Relaxed structures from a DFT study of an adlayer of acac on Al-terminated RuAl(100)

They can include metastable forms and reference structures, such as a clean host or a free molecule. Learned potentials proposed many of the starting structures, and made any amorphous part.

A slab (Al72C5H7O2Ru54), relaxed in rev-vdW-DF2 with the first 72 atoms held:
140
Lattice="12.6974 0 0 0 12.6974 0 0 0 30" pbc="T T F"
Al 0 0 6
Al 4.233 0 6
Al 8.465 0 6
Al 2.116 2.116 6
Al 6.349 2.116 6
Al 10.581 2.116 6
Al 0 4.233 6
Al 4.233 4.233 6
Al 8.465 4.233 6
Al 2.116 6.349 6
Al 6.349 6.349 6
Al 10.581 6.349 6
Al 0 8.465 6
Al 4.233 8.465 6
Al 8.465 8.465 6
Al 2.116 10.581 6
Al 6.349 10.581 6
Al 10.581 10.581 6
Ru 2.116 0 7.496
Ru 6.349 0 7.496
Ru 10.581 0 7.496
Ru 0 2.116 7.496
Ru 4.233 2.116 7.496
Ru 8.465 2.116 7.496
Ru 2.116 4.233 7.496
Ru 6.349 4.233 7.496
Ru 10.581 4.233 7.496
Ru 0 6.349 7.496
Ru 4.233 6.349 7.496
Ru 8.465 6.349 7.496
Ru 2.116 8.465 7.496
Ru 6.349 8.465 7.496
Ru 10.581 8.465 7.496
Ru 0 10.581 7.496
Ru 4.233 10.581 7.496
Ru 8.465 10.581 7.496
Al 0 0 8.993
Al 4.233 0 8.993
Al 8.465 0 8.993
Al 2.116 2.116 8.993
Al 6.349 2.116 8.993
Al 10.581 2.116 8.993
Al 0 4.233 8.993
Al 4.233 4.233 8.993
Al 8.465 4.233 8.993
Al 2.116 6.349 8.993
Al 6.349 6.349 8.993
Al 10.581 6.349 8.993
Al 0 8.465 8.993
Al 4.233 8.465 8.993
Al 8.465 8.465 8.993
Al 2.116 10.581 8.993
Al 6.349 10.581 8.993
Al 10.581 10.581 8.993
Ru 2.116 0 10.489
Ru 6.349 0 10.489
Ru 10.581 0 10.489
Ru 0 2.116 10.489
Ru 4.233 2.116 10.489
Ru 8.465 2.116 10.489
Ru 2.116 4.233 10.489
Ru 6.349 4.233 10.489
Ru 10.581 4.233 10.489
Ru 0 6.349 10.489
Ru 4.233 6.349 10.489
Ru 8.465 6.349 10.489
Ru 2.116 8.465 10.489
Ru 6.349 8.465 10.489
Ru 10.581 8.465 10.489
Ru 0 10.581 10.489
Ru 4.233 10.581 10.489
Ru 8.465 10.581 10.489
Al 0.002 0.004 11.958
Al 4.231 0.003 11.956
Al 8.464 0 11.952
Al 2.117 2.118 11.971
Al 6.342 2.118 11.959
Al 10.585 2.119 11.958
Al 0.001 4.233 11.971
Al 4.228 4.228 11.958
Al 8.47 4.231 11.957
Al 2.111 6.344 11.958
Al 6.353 6.349 11.95
Al 10.584 6.347 11.956
Al 0.001 8.458 11.959
Al 4.233 8.469 11.95
Al 8.464 8.466 11.953
Al 2.115 10.586 11.957
Al 6.35 10.58 11.953
Al 10.581 10.58 11.952
Ru 2.116 0.019 13.535
Ru 0.017 2.134 13.535
Ru 4.21 2.117 13.543
Ru 8.462 2.115 13.534
Ru 2.1 4.216 13.541
Ru 6.351 4.235 13.533
Ru 10.6 4.232 13.535
Ru 0.001 6.327 13.543
Ru 4.24 6.356 13.503
Ru 8.464 6.35 13.525
Ru 2.119 8.468 13.533
Ru 6.35 8.466 13.533
Ru 10.579 8.466 13.524
Ru -0.001 10.578 13.534
Ru 4.234 10.58 13.525
Ru 8.465 10.581 13.533
Ru 6.349 12.696 13.524
Ru 10.579 12.695 13.519
Al 0 0.018 14.764
Al 4.23 0 14.769
Al 8.466 0.001 14.775
Al 6.329 2.115 14.771
Al 10.599 2.116 14.764
Al 4.216 4.246 14.757
Al 8.485 4.233 14.771
Al 2.129 6.333 14.757
Al 6.346 6.349 14.775
Al 10.581 6.346 14.769
Al -0.001 8.446 14.771
Al 4.233 8.462 14.775
Al 8.468 8.463 14.777
Al 2.117 10.601 14.771
Al 6.347 10.584 14.777
Al 10.582 10.582 14.775
Al 2.098 2.12 14.955
Al 0.004 4.215 14.955
O 2.087 2.139 16.789
O 0.022 4.204 16.788
H 4.526 2.223 17.811
C 2.481 2.814 17.814
C 0.698 4.6 17.813
H 0.11 6.646 17.803
C 1.869 3.987 18.286
C 3.68 2.256 18.524
C 0.141 5.803 18.518
H 3.483 1.213 18.818
H 11.796 5.608 18.814
H 2.314 4.432 19.176
H 3.97 2.838 19.406
H 0.724 6.095 19.4

A slab (Al72C5H7O2Ru54), relaxed in rev-vdW-DF2 with the first 72 atoms held:
140
Lattice="12.6974 0 0 0 12.6974 0 0 0 30" pbc="T T F"
Al 0 0 6
Al 4.233 0 6
Al 8.465 0 6
Al 2.116 2.116 6
Al 6.349 2.116 6
Al 10.581 2.116 6
Al 0 4.233 6
Al 4.233 4.233 6
Al 8.465 4.233 6
Al 2.116 6.349 6
Al 6.349 6.349 6
Al 10.581 6.349 6
Al 0 8.465 6
Al 4.233 8.465 6
Al 8.465 8.465 6
Al 2.116 10.581 6
Al 6.349 10.581 6
Al 10.581 10.581 6
Ru 2.116 0 7.496
Ru 6.349 0 7.496
Ru 10.581 0 7.496
Ru 0 2.116 7.496
Ru 4.233 2.116 7.496
Ru 8.465 2.116 7.496
Ru 2.116 4.233 7.496
Ru 6.349 4.233 7.496
Ru 10.581 4.233 7.496
Ru 0 6.349 7.496
Ru 4.233 6.349 7.496
Ru 8.465 6.349 7.496
Ru 2.116 8.465 7.496
Ru 6.349 8.465 7.496
Ru 10.581 8.465 7.496
Ru 0 10.581 7.496
Ru 4.233 10.581 7.496
Ru 8.465 10.581 7.496
Al 0 0 8.993
Al 4.233 0 8.993
Al 8.465 0 8.993
Al 2.116 2.116 8.993
Al 6.349 2.116 8.993
Al 10.581 2.116 8.993
Al 0 4.233 8.993
Al 4.233 4.233 8.993
Al 8.465 4.233 8.993
Al 2.116 6.349 8.993
Al 6.349 6.349 8.993
Al 10.581 6.349 8.993
Al 0 8.465 8.993
Al 4.233 8.465 8.993
Al 8.465 8.465 8.993
Al 2.116 10.581 8.993
Al 6.349 10.581 8.993
Al 10.581 10.581 8.993
Ru 2.116 0 10.489
Ru 6.349 0 10.489
Ru 10.581 0 10.489
Ru 0 2.116 10.489
Ru 4.233 2.116 10.489
Ru 8.465 2.116 10.489
Ru 2.116 4.233 10.489
Ru 6.349 4.233 10.489
Ru 10.581 4.233 10.489
Ru 0 6.349 10.489
Ru 4.233 6.349 10.489
Ru 8.465 6.349 10.489
Ru 2.116 8.465 10.489
Ru 6.349 8.465 10.489
Ru 10.581 8.465 10.489
Ru 0 10.581 10.489
Ru 4.233 10.581 10.489
Ru 8.465 10.581 10.489
Al 4.237 -0.001 11.957
Al 8.466 0.001 11.971
Al 2.121 2.116 11.95
Al 6.352 2.114 11.956
Al 10.576 2.112 11.958
Al 0 4.237 11.95
Al 4.231 4.234 11.953
Al 8.466 4.225 11.959
Al 2.118 6.348 11.953
Al 6.349 6.347 11.952
Al 10.58 6.353 11.957
Al 4.231 8.465 11.952
Al 8.467 8.468 11.958
Al 12.695 8.468 11.956
Al 2.109 10.583 11.959
Al 6.352 10.583 11.958
Al 10.582 10.583 11.971
Al 12.693 12.692 11.958
Ru 2.119 0.002 13.533
Ru 6.367 -0.001 13.534
Ru 0.007 2.123 13.503
Ru 4.231 2.118 13.525
Ru 8.466 2.094 13.543
Ru 2.118 4.234 13.533
Ru 6.347 4.233 13.524
Ru 10.583 4.235 13.533
Ru 0.001 6.348 13.525
Ru 4.232 6.348 13.533
Ru 8.464 6.346 13.534
Ru 2.117 8.463 13.524
Ru 6.346 8.463 13.519
Ru 10.58 8.483 13.535
Ru 4.229 10.58 13.534
Ru 8.482 10.598 13.534
Ru 12.675 10.582 13.543
Ru 10.565 12.681 13.542
Al 4.252 0.001 14.771
Al 12.681 0.013 14.757
Al 2.114 2.116 14.775
Al 6.349 2.113 14.769
Al 10.594 2.1 14.757
Al 0 4.23 14.775
Al 4.235 4.23 14.777
Al 8.464 4.213 14.771
Al 6.35 6.35 14.775
Al 2.114 6.351 14.777
Al 10.582 6.369 14.771
Al 4.233 8.466 14.775
Al 8.464 8.483 14.764
Al 12.694 8.465 14.769
Al 2.097 10.58 14.771
Al 6.367 10.581 14.764
Al 10.563 10.585 14.954
Al 8.468 12.679 14.954
O 10.548 10.601 16.788
O 8.48 12.666 16.788
C 9.155 0.361 17.815
H 8.567 2.406 17.814
H 0.293 10.697 17.804
C 10.943 11.277 17.813
C 10.328 12.447 18.286
C 8.594 1.559 18.525
C 12.146 10.722 18.518
H 7.549 1.362 18.812
H 11.954 9.677 18.807
H 10.771 0.194 19.177
H 9.172 1.846 19.412
H 12.434 11.302 19.403

A slab (Al72C5H7O2Ru54), relaxed in rev-vdW-DF2 with the first 72 atoms held:
140
Lattice="12.6974 0 0 0 12.6974 0 0 0 30" pbc="T T F"
Al 0 0 6
Al 4.233 0 6
Al 8.465 0 6
Al 2.116 2.116 6
Al 6.349 2.116 6
Al 10.581 2.116 6
Al 0 4.233 6
Al 4.233 4.233 6
Al 8.465 4.233 6
Al 2.116 6.349 6
Al 6.349 6.349 6
Al 10.581 6.349 6
Al 0 8.465 6
Al 4.233 8.465 6
Al 8.465 8.465 6
Al 2.116 10.581 6
Al 6.349 10.581 6
Al 10.581 10.581 6
Ru 2.116 0 7.496
Ru 6.349 0 7.496
Ru 10.581 0 7.496
Ru 0 2.116 7.496
Ru 4.233 2.116 7.496
Ru 8.465 2.116 7.496
Ru 2.116 4.233 7.496
Ru 6.349 4.233 7.496
Ru 10.581 4.233 7.496
Ru 0 6.349 7.496
Ru 4.233 6.349 7.496
Ru 8.465 6.349 7.496
Ru 2.116 8.465 7.496
Ru 6.349 8.465 7.496
Ru 10.581 8.465 7.496
Ru 0 10.581 7.496
Ru 4.233 10.581 7.496
Ru 8.465 10.581 7.496
Al 0 0 8.993
Al 4.233 0 8.993
Al 8.465 0 8.993
Al 2.116 2.116 8.993
Al 6.349 2.116 8.993
Al 10.581 2.116 8.993
Al 0 4.233 8.993
Al 4.233 4.233 8.993
Al 8.465 4.233 8.993
Al 2.116 6.349 8.993
Al 6.349 6.349 8.993
Al 10.581 6.349 8.993
Al 0 8.465 8.993
Al 4.233 8.465 8.993
Al 8.465 8.465 8.993
Al 2.116 10.581 8.993
Al 6.349 10.581 8.993
Al 10.581 10.581 8.993
Ru 2.116 0 10.489
Ru 6.349 0 10.489
Ru 10.581 0 10.489
Ru 0 2.116 10.489
Ru 4.233 2.116 10.489
Ru 8.465 2.116 10.489
Ru 2.116 4.233 10.489
Ru 6.349 4.233 10.489
Ru 10.581 4.233 10.489
Ru 0 6.349 10.489
Ru 4.233 6.349 10.489
Ru 8.465 6.349 10.489
Ru 2.116 8.465 10.489
Ru 6.349 8.465 10.489
Ru 10.581 8.465 10.489
Ru 0 10.581 10.489
Ru 4.233 10.581 10.489
Ru 8.465 10.581 10.489
Al 8.467 0 11.971
Al 2.121 2.116 11.95
Al 6.352 2.115 11.956
Al 10.576 2.112 11.958
Al 0 4.237 11.95
Al 4.231 4.234 11.953
Al 8.466 4.225 11.959
Al 2.118 6.348 11.953
Al 6.349 6.347 11.952
Al 10.58 6.354 11.957
Al 4.231 8.465 11.952
Al 8.467 8.468 11.958
Al 12.695 8.468 11.956
Al 2.109 10.583 11.959
Al 6.352 10.583 11.958
Al 10.582 10.583 11.971
Al 4.237 12.696 11.957
Al 12.693 12.692 11.958
Ru 2.119 0.002 13.533
Ru 6.367 -0.001 13.534
Ru 0.007 2.123 13.503
Ru 4.231 2.118 13.525
Ru 8.466 2.094 13.543
Ru 2.118 4.234 13.533
Ru 6.347 4.233 13.524
Ru 10.583 4.235 13.534
Ru 0.001 6.348 13.525
Ru 4.232 6.348 13.534
Ru 8.464 6.346 13.534
Ru 2.117 8.463 13.524
Ru 6.346 8.463 13.519
Ru 10.58 8.484 13.535
Ru 4.23 10.58 13.534
Ru 8.482 10.599 13.535
Ru 12.675 10.582 13.543
Ru 10.565 12.681 13.542
Al 4.252 0.001 14.771
Al 12.681 0.013 14.757
Al 2.114 2.116 14.775
Al 6.349 2.113 14.769
Al 10.594 2.1 14.757
Al 0 4.23 14.775
Al 4.235 4.23 14.777
Al 8.464 4.213 14.771
Al 6.35 6.35 14.775
Al 2.114 6.351 14.777
Al 10.582 6.369 14.771
Al 4.233 8.466 14.775
Al 8.464 8.483 14.764
Al 12.694 8.465 14.769
Al 2.097 10.58 14.771
Al 6.367 10.581 14.764
Al 10.563 10.585 14.955
Al 8.468 12.679 14.954
O 10.552 10.601 16.788
O 8.488 12.667 16.788
C 9.165 0.366 17.811
H 8.584 2.413 17.797
H 0.294 10.684 17.809
C 10.947 11.276 17.814
C 10.337 12.45 18.284
C 8.612 1.572 18.514
C 12.147 10.718 18.523
H 7.568 1.38 18.808
H 11.948 9.675 18.817
H 10.782 0.199 19.174
H 9.194 1.863 19.396
H 12.437 11.3 19.404

A slab (Al72C5H7O2Ru54), relaxed in rev-vdW-DF2 with the first 72 atoms held:
140
Lattice="12.6974 0 0 0 12.6974 0 0 0 30" pbc="T T F"
Al 0 0 6
Al 4.233 0 6
Al 8.465 0 6
Al 2.116 2.116 6
Al 6.349 2.116 6
Al 10.581 2.116 6
Al 0 4.233 6
Al 4.233 4.233 6
Al 8.465 4.233 6
Al 2.116 6.349 6
Al 6.349 6.349 6
Al 10.581 6.349 6
Al 0 8.465 6
Al 4.233 8.465 6
Al 8.465 8.465 6
Al 2.116 10.581 6
Al 6.349 10.581 6
Al 10.581 10.581 6
Ru 2.116 0 7.496
Ru 6.349 0 7.496
Ru 10.581 0 7.496
Ru 0 2.116 7.496
Ru 4.233 2.116 7.496
Ru 8.465 2.116 7.496
Ru 2.116 4.233 7.496
Ru 6.349 4.233 7.496
Ru 10.581 4.233 7.496
Ru 0 6.349 7.496
Ru 4.233 6.349 7.496
Ru 8.465 6.349 7.496
Ru 2.116 8.465 7.496
Ru 6.349 8.465 7.496
Ru 10.581 8.465 7.496
Ru 0 10.581 7.496
Ru 4.233 10.581 7.496
Ru 8.465 10.581 7.496
Al 0 0 8.993
Al 4.233 0 8.993
Al 8.465 0 8.993
Al 2.116 2.116 8.993
Al 6.349 2.116 8.993
Al 10.581 2.116 8.993
Al 0 4.233 8.993
Al 4.233 4.233 8.993
Al 8.465 4.233 8.993
Al 2.116 6.349 8.993
Al 6.349 6.349 8.993
Al 10.581 6.349 8.993
Al 0 8.465 8.993
Al 4.233 8.465 8.993
Al 8.465 8.465 8.993
Al 2.116 10.581 8.993
Al 6.349 10.581 8.993
Al 10.581 10.581 8.993
Ru 2.116 0 10.489
Ru 6.349 0 10.489
Ru 10.581 0 10.489
Ru 0 2.116 10.489
Ru 4.233 2.116 10.489
Ru 8.465 2.116 10.489
Ru 2.116 4.233 10.489
Ru 6.349 4.233 10.489
Ru 10.581 4.233 10.489
Ru 0 6.349 10.489
Ru 4.233 6.349 10.489
Ru 8.465 6.349 10.489
Ru 2.116 8.465 10.489
Ru 6.349 8.465 10.489
Ru 10.581 8.465 10.489
Ru 0 10.581 10.489
Ru 4.233 10.581 10.489
Ru 8.465 10.581 10.489
Al 4.229 8.465 11.948
Al 4.233 -0.001 11.953
Al 2.119 2.116 11.951
Al 6.347 2.116 11.952
Al 10.582 2.116 11.957
Al 4.233 4.234 11.953
Al 8.467 4.237 11.956
Al 12.695 4.235 11.954
Al 2.112 6.346 11.956
Al 6.356 6.345 11.957
Al 10.579 6.352 11.977
Al 8.469 8.465 11.957
Al 12.692 8.465 11.956
Al 2.112 10.584 11.956
Al 6.356 10.585 11.957
Al 10.579 10.578 11.977
Al 8.467 12.693 11.956
Al 12.695 12.694 11.954
Ru 2.119 0.001 13.524
Ru 6.349 0.001 13.527
Ru 0.004 2.116 13.516
Ru 4.234 2.116 13.532
Ru 8.463 2.116 13.516
Ru 2.119 4.231 13.524
Ru 6.349 4.232 13.527
Ru 10.582 4.243 13.54
Ru 4.232 6.349 13.541
Ru 12.676 6.348 13.537
Ru 2.121 8.465 13.511
Ru 6.335 8.465 13.501
Ru 10.579 8.466 13.541
Ru 4.232 10.581 13.541
Ru 12.676 10.581 13.536
Ru 10.582 12.687 13.541
Ru 8.491 6.345 13.555
Ru 8.491 10.585 13.554
Al 8.435 8.465 14.74
Al 0.001 0.004 14.767
Al 4.234 0.002 14.777
Al 8.467 0.008 14.777
Al 2.114 2.116 14.774
Al 6.353 2.116 14.775
Al 10.582 2.116 14.763
Al 0.001 4.228 14.767
Al 4.234 4.231 14.777
Al 8.468 4.224 14.777
Al 2.097 6.351 14.767
Al 6.365 6.353 14.767
Al 0.008 8.464 14.755
Al 4.231 8.465 14.776
Al 2.096 10.579 14.767
Al 6.365 10.577 14.767
Al 10.594 6.32 14.966
Al 10.593 10.611 14.968
H 10.226 8.461 16.421
O 10.874 10.719 16.848
O 10.864 6.2 16.853
C 10.851 8.46 17.317
C 11.189 7.148 17.679
C 11.225 9.764 17.658
H 0.39 10.445 18.417
H 0.353 6.795 18.661
C 12.087 10.182 18.806
C 11.97 6.724 18.884
H 11.747 5.673 19.107
H 11.672 11.094 19.259
H 12.2 9.407 19.571
H 11.761 7.343 19.764

A slab (Al72C5H7O2Ru54), relaxed in rev-vdW-DF2 with the first 72 atoms held:
140
Lattice="12.6974 0 0 0 12.6974 0 0 0 30" pbc="T T F"
Al 0 0 6
Al 4.233 0 6
Al 8.465 0 6
Al 2.116 2.116 6
Al 6.349 2.116 6
Al 10.581 2.116 6
Al 0 4.233 6
Al 4.233 4.233 6
Al 8.465 4.233 6
Al 2.116 6.349 6
Al 6.349 6.349 6
Al 10.581 6.349 6
Al 0 8.465 6
Al 4.233 8.465 6
Al 8.465 8.465 6
Al 2.116 10.581 6
Al 6.349 10.581 6
Al 10.581 10.581 6
Ru 2.116 0 7.496
Ru 6.349 0 7.496
Ru 10.581 0 7.496
Ru 0 2.116 7.496
Ru 4.233 2.116 7.496
Ru 8.465 2.116 7.496
Ru 2.116 4.233 7.496
Ru 6.349 4.233 7.496
Ru 10.581 4.233 7.496
Ru 0 6.349 7.496
Ru 4.233 6.349 7.496
Ru 8.465 6.349 7.496
Ru 2.116 8.465 7.496
Ru 6.349 8.465 7.496
Ru 10.581 8.465 7.496
Ru 0 10.581 7.496
Ru 4.233 10.581 7.496
Ru 8.465 10.581 7.496
Al 0 0 8.993
Al 4.233 0 8.993
Al 8.465 0 8.993
Al 2.116 2.116 8.993
Al 6.349 2.116 8.993
Al 10.581 2.116 8.993
Al 0 4.233 8.993
Al 4.233 4.233 8.993
Al 8.465 4.233 8.993
Al 2.116 6.349 8.993
Al 6.349 6.349 8.993
Al 10.581 6.349 8.993
Al 0 8.465 8.993
Al 4.233 8.465 8.993
Al 8.465 8.465 8.993
Al 2.116 10.581 8.993
Al 6.349 10.581 8.993
Al 10.581 10.581 8.993
Ru 2.116 0 10.489
Ru 6.349 0 10.489
Ru 10.581 0 10.489
Ru 0 2.116 10.489
Ru 4.233 2.116 10.489
Ru 8.465 2.116 10.489
Ru 2.116 4.233 10.489
Ru 6.349 4.233 10.489
Ru 10.581 4.233 10.489
Ru 0 6.349 10.489
Ru 4.233 6.349 10.489
Ru 8.465 6.349 10.489
Ru 2.116 8.465 10.489
Ru 6.349 8.465 10.489
Ru 10.581 8.465 10.489
Ru 0 10.581 10.489
Ru 4.233 10.581 10.489
Ru 8.465 10.581 10.489
Al 0.005 -0.001 11.966
Al 4.219 0.011 11.967
Al 2.117 2.112 11.96
Al 6.341 2.137 11.96
Al 10.58 2.114 11.956
Al 0.001 4.233 11.952
Al 4.238 4.231 11.963
Al 8.459 4.233 11.96
Al 2.116 6.347 11.953
Al 6.348 6.35 11.972
Al 10.579 6.35 11.954
Al 4.238 8.457 11.956
Al 8.461 8.471 11.966
Al 12.695 8.465 11.953
Al 2.11 10.585 11.955
Al 6.357 10.558 11.962
Al 10.572 10.582 11.964
Al 8.494 12.693 11.96
Ru 6.373 12.69 13.415
Ru 10.568 0 13.537
Ru 0.001 2.119 13.531
Ru 4.246 2.097 13.529
Ru 8.44 2.095 13.513
Ru 2.115 4.233 13.523
Ru 10.583 4.234 13.521
Ru 4.229 6.349 13.538
Ru 12.695 6.349 13.538
Ru 8.465 6.351 13.538
Ru 2.114 8.462 13.521
Ru 10.579 8.465 13.525
Ru -0.001 10.578 13.533
Ru 4.25 10.601 13.476
Ru 6.349 4.213 13.56
Ru 6.347 8.494 13.561
Ru 8.431 10.611 13.558
Ru 2.141 12.695 13.552
Al 0 -0.001 14.769
Al 2.137 2.112 14.774
Al 10.556 2.11 14.758
Al -0.001 4.229 14.777
Al 4.231 4.208 14.775
Al 8.469 4.206 14.765
Al 2.118 6.348 14.779
Al 10.577 6.349 14.78
Al 6.346 6.357 14.775
Al 4.231 8.502 14.764
Al 8.461 8.49 14.78
Al 12.695 8.469 14.777
Al 2.151 10.581 14.761
Al 10.558 10.587 14.771
Al 6.333 2.038 14.883
Al 4.303 12.686 14.947
Al 8.449 -0.001 14.957
Al 6.316 10.644 14.976
O 6.017 11.187 16.637
O 8.292 0.317 16.727
C 5.201 12.35 16.815
C 5.975 0.885 17.153
C 7.344 1.12 17.21
H 8.62 2.858 17.331
H 5.374 1.659 17.646
H 3.53 11.21 17.604
C 4.171 12.055 17.908
C 7.883 2.316 17.952
H 3.521 0.226 18.105
H 7.096 3.01 18.275
H 8.429 1.958 18.84
H 4.674 11.768 18.85

A slab (Al72C10H14O4Ru54), relaxed in rev-vdW-DF2 with the first 72 atoms held:
154
Lattice="12.6974 0 0 0 12.6974 0 0 0 30" pbc="T T F"
Al 0 0 6
Al 4.233 0 6
Al 8.465 0 6
Al 2.116 2.116 6
Al 6.349 2.116 6
Al 10.581 2.116 6
Al 0 4.233 6
Al 4.233 4.233 6
Al 8.465 4.233 6
Al 2.116 6.349 6
Al 6.349 6.349 6
Al 10.581 6.349 6
Al 0 8.465 6
Al 4.233 8.465 6
Al 8.465 8.465 6
Al 2.116 10.581 6
Al 6.349 10.581 6
Al 10.581 10.581 6
Ru 2.116 0 7.496
Ru 6.349 0 7.496
Ru 10.581 0 7.496
Ru 0 2.116 7.496
Ru 4.233 2.116 7.496
Ru 8.465 2.116 7.496
Ru 2.116 4.233 7.496
Ru 6.349 4.233 7.496
Ru 10.581 4.233 7.496
Ru 0 6.349 7.496
Ru 4.233 6.349 7.496
Ru 8.465 6.349 7.496
Ru 2.116 8.465 7.496
Ru 6.349 8.465 7.496
Ru 10.581 8.465 7.496
Ru 0 10.581 7.496
Ru 4.233 10.581 7.496
Ru 8.465 10.581 7.496
Al 0 0 8.993
Al 4.233 0 8.993
Al 8.465 0 8.993
Al 2.116 2.116 8.993
Al 6.349 2.116 8.993
Al 10.581 2.116 8.993
Al 0 4.233 8.993
Al 4.233 4.233 8.993
Al 8.465 4.233 8.993
Al 2.116 6.349 8.993
Al 6.349 6.349 8.993
Al 10.581 6.349 8.993
Al 0 8.465 8.993
Al 4.233 8.465 8.993
Al 8.465 8.465 8.993
Al 2.116 10.581 8.993
Al 6.349 10.581 8.993
Al 10.581 10.581 8.993
Ru 2.116 0 10.489
Ru 6.349 0 10.489
Ru 10.581 0 10.489
Ru 0 2.116 10.489
Ru 4.233 2.116 10.489
Ru 8.465 2.116 10.489
Ru 2.116 4.233 10.489
Ru 6.349 4.233 10.489
Ru 10.581 4.233 10.489
Ru 0 6.349 10.489
Ru 4.233 6.349 10.489
Ru 8.465 6.349 10.489
Ru 2.116 8.465 10.489
Ru 6.349 8.465 10.489
Ru 10.581 8.465 10.489
Ru 0 10.581 10.489
Ru 4.233 10.581 10.489
Ru 8.465 10.581 10.489
Al 6.356 6.348 11.948
Al 0.004 0.006 11.975
Al 2.111 2.112 11.978
Al 6.345 2.118 11.955
Al 10.589 2.118 11.96
Al 0.001 4.223 11.977
Al 4.229 4.23 11.953
Al 8.47 4.233 11.957
Al 2.111 6.35 11.957
Al 10.583 6.344 11.953
Al 0.003 8.461 11.959
Al 4.231 8.474 11.951
Al 8.462 8.466 11.951
Al 2.119 10.59 11.975
Al 6.342 10.581 11.958
Al 10.584 10.582 11.954
Al 4.224 12.695 11.962
Al 8.468 12.696 11.955
Ru 2.094 0.003 13.55
Ru 6.351 -0.001 13.523
Ru 4.215 2.122 13.519
Ru 8.462 2.116 13.526
Ru 2.1 4.221 13.533
Ru 6.353 4.235 13.534
Ru 10.602 4.233 13.535
Ru 0 6.325 13.535
Ru 8.464 6.35 13.528
Ru 4.241 6.356 13.492
Ru 2.118 8.485 13.528
Ru 6.35 8.465 13.526
Ru 10.577 8.463 13.51
Ru 0.018 10.594 13.525
Ru 4.21 10.581 13.541
Ru 8.462 10.579 13.536
Ru 10.598 12.694 13.519
Ru 0.021 2.109 13.552
Al 2.13 6.353 14.75
Al 4.212 0.009 14.754
Al 8.485 0.002 14.768
Al 6.328 2.113 14.767
Al 10.6 2.112 14.758
Al 4.214 4.248 14.753
Al 8.487 4.231 14.771
Al 10.587 6.348 14.768
Al 6.343 6.351 14.774
Al 0.001 8.464 14.752
Al 4.227 8.46 14.767
Al 8.468 8.464 14.776
Al 6.328 10.583 14.773
Al 10.604 10.582 14.759
Al 2.11 2.111 14.943
Al 0.001 12.695 14.942
Al 0.01 4.2 14.955
Al 2.097 10.602 14.954
O 2.152 2.206 16.782
O 0.062 4.241 16.798
O 2.065 10.525 16.777
O 12.68 12.579 16.76
H 4.664 2.293 17.586
H 0.125 6.76 17.604
C 2.648 2.987 17.688
C 0.843 4.753 17.7
C 0.452 0.1 17.934
C 2.243 11.019 17.952
H 12.39 2.081 18.114
C 2.075 4.206 18.092
H 4.284 10.454 18.208
C 3.893 2.479 18.357
C 0.318 5.988 18.373
C 1.516 12.079 18.51
C 12.442 1.164 18.724
H 3.68 1.502 18.821
H 12.042 5.768 18.84
H 3.122 9.272 18.821
C 3.329 10.352 18.753
H 11.405 0.842 18.914
H 2.605 4.742 18.88
H 4.289 3.169 19.113
H 1.003 6.39 19.13
H 1.782 12.357 19.53
H 0.234 1.38 19.681
H 3.438 10.768 19.761
